Relaxed point defects in Hf3N4 (I-43d)

Each is one defect in a periodic cell, named by the atoms that it adds and removes. Nearby atoms may have rearranged, and its site needn't be the most stable one. Unless it was free, the lattice is the bulk crystal's, which may come from another functional.

One interstitial He atom (HeHf24N32), relaxed in r2SCAN with the lattice free:
57
Lattice="-6.744 -0.0009 6.7111 0.0005 6.7436 6.7107 -13.4901 -13.487 -13.4226" pbc="T T T"
Hf -13.475 -11.806 -10.943
Hf -14.397 -10.147 -8.384
N -12.122 -8.886 -7.898
Hf -10.08 -8.429 -7.517
N -16.4 -10.539 -7.145
Hf -13.465 -8.419 -5.886
N -15.588 -8.008 -5.438
Hf -15.969 -10.113 -5.039
Hf -10.962 -6.727 -5.038
N -18.092 -11.353 -4.606
N -8.841 -5.486 -4.606
Hf -6.714 -5.033 -4.235
N -13.037 -7.168 -3.785
Hf -18.482 -9.353 -3.367
Hf -15.154 -7.573 -3.358
N -17.27 -7.16 -2.925
N -9.667 -2.949 -2.935
Hf -10.093 -5.048 -2.503
N -14.738 -5.475 -2.106
N -12.205 -4.617 -2.116
Hf -12.618 -6.732 -1.682
Hf -7.568 -3.365 -1.681
N -5.47 -2.105 -1.256
N -1.323 -1.214 -1.186
Hf -3.364 -1.668 -0.805
N -17.277 -6.302 -0.434
N -9.648 -3.799 -0.427
Hf -15.159 -5.918 -0.002
Hf -11.771 -4.176 -0.017
N -19.769 -6.306 0.42
N -13.054 -6.297 0.397
N -13.907 -3.791 0.421
Hf -6.72 -1.675 0.846
N -11.343 -2.088 1.272
N -8.835 -1.236 1.251
Hf -9.22 -3.371 1.688
Hf -4.222 0.018 1.689
N -11.343 -4.603 2.098
N -2.098 1.251 2.098
N -13.894 -2.928 2.927
N -6.256 -0.33 2.855
Hf -8.449 -0.746 3.345
Hf -11.776 -2.524 3.353
N -10.519 -0.404 3.775
Hf -3.348 1.696 4.174
N -7.981 1.263 4.596
N -5.448 2.122 4.607
Hf -5.788 0.052 5.037
N -14.717 -1.248 5.455
N -10.537 0.444 6.285
Hf -8.415 0.821 6.694
Hf -5.028 2.564 6.711
N -7.133 2.945 7.111
N -4.606 4.626 7.961
N -7.183 3.724 9.572
N -9.661 3.806 10.497
He -6.717 5.073 10.902
